Relaxed structures from a DFT study of the aqueous cleavage of the Si-Si bond of SiH(OSiH3)2-SiH3 (a cluster model of silicon's native oxide) by OH⁻; 3 further explicit waters

They can include metastable forms and fragments. Learned potentials proposed many of the starting structures.

The reactants' complex (17 H, 6 O and 4 Si atoms, charge -1, singlet), relaxed in B3LYP-D4 in a continuum of water:
27
pbc="F F F"
Si 1.693 0.883 1.742
O 1.053 -0.394 0.9
Si 0.875 -0.973 -0.634
O -0.033 0.082 -1.517
Si 0.029 1.5 -2.373
Si 2.993 -1.231 -1.619
O -2.853 -0.923 -1.305
O -2.878 -0.52 1.283
O -1.815 1.855 1.295
O -1.004 -1.83 2.557
H 1.622 2.112 0.918
H 3.109 0.583 2.064
H 0.914 1.045 2.988
H 0.096 -2.222 -0.525
H -1.068 1.472 -3.364
H 1.341 1.595 -3.057
H -0.14 2.646 -1.452
H 3.743 0.049 -1.524
H 2.865 -1.609 -3.051
H 3.757 -2.287 -0.904
H -1.959 -0.627 -1.54
H -3.756 -0.543 1.688
H -2.899 -0.778 -0.302
H -1.464 1.992 2.186
H -2.25 0.934 1.324
H -0.208 -1.468 2.134
H -1.762 -1.343 2.09

The products' complex (17 H, 6 O and 4 Si atoms, charge -1, singlet), relaxed in B3LYP-D4 in a continuum of water:
27
pbc="F F F"
Si -2.125 -0.049 1.682
O -0.572 -0.465 1.356
Si 0.89 0.123 0.849
O 1.041 1.622 1.535
Si 0.65 3.208 1.365
Si -0.85 -3.415 -0.083
O 1.006 0.172 -0.736
O -1.299 0.537 -2.031
O 2.072 -1.757 -2.218
O 2.144 2.277 -1.902
H -3.028 -0.581 0.635
H -2.513 -0.625 2.993
H -2.263 1.429 1.738
H 1.908 -0.725 1.499
H -0.039 3.667 2.596
H 1.884 4.009 1.177
H -0.25 3.412 0.203
H -0.99 -4.76 -0.699
H 0.576 -3.189 0.25
H -1.323 -2.395 -1.046
H -0.44 0.385 -1.542
H 1.712 1.492 -1.459
H -1.787 -0.292 -1.919
H 2.19 -2.523 -1.638
H -1.673 -3.369 1.15
H 1.669 -1.055 -1.629
H 1.41 2.867 -2.125

An intermediate (17 H, 6 O and 4 Si atoms, charge -1, singlet), relaxed in B3LYP-D4 in a continuum of water:
27
pbc="F F F"
Si -2.204 -0.264 -2.468
O -1.511 -0.311 -0.986
Si 0.149 0.238 -0.543
O 1.858 0.792 -0.094
Si 2.749 1.96 -0.806
Si -0.544 1.27 1.452
O -2.979 -1.615 0.888
O -0.533 -2.846 1.544
O 3.021 -0.554 1.973
O 0.678 -1.38 -0.521
H -1.357 -0.923 -3.5
H -3.508 -0.972 -2.403
H -2.454 1.133 -2.919
H 0.26 1.002 -1.828
H 2.034 3.267 -0.835
H 4.009 2.138 -0.039
H 3.101 1.616 -2.212
H -1.997 1.185 1.783
H 0.191 0.712 2.625
H -0.21 2.726 1.415
H -2.474 -1.097 0.209
H -0.052 -2.386 0.822
H -1.443 -2.49 1.453
H 2.595 -0.043 1.24
H 2.291 -0.761 2.574
H 1.628 -1.443 -0.341
H -3.301 -0.953 1.517

An intermediate (17 H, 6 O and 4 Si atoms, charge -1, singlet), relaxed in B3LYP-D4 in a continuum of water:
27
pbc="F F F"
Si 3.635 -0.292 -0.059
O 2.341 -0.827 0.808
Si 0.898 -1.583 0.84
O 0.3 -1.647 -0.675
Si -0.816 -1.215 -1.805
Si 0.903 2.343 -1.291
O -0.124 -0.824 1.861
O -0.654 1.716 1.589
O -3.277 1.178 0.749
O -2.814 -1.442 1.477
H 3.545 -0.754 -1.464
H 3.691 1.185 -0.007
H 4.861 -0.851 0.562
H 1.068 -2.955 1.337
H -1.866 -2.263 -1.862
H -0.146 -1.13 -3.121
H -1.44 0.082 -1.463
H 2.087 3.233 -1.678
H -0.018 2.776 -2.436
H 1.416 1.071 -1.962
H -0.284 0.175 1.771
H -1.868 -1.319 1.719
H -0.149 1.988 0.76
H -3.246 1.198 -0.22
H -1.591 1.64 1.288
H -3.255 -1.706 2.299
H -3.197 0.221 0.981
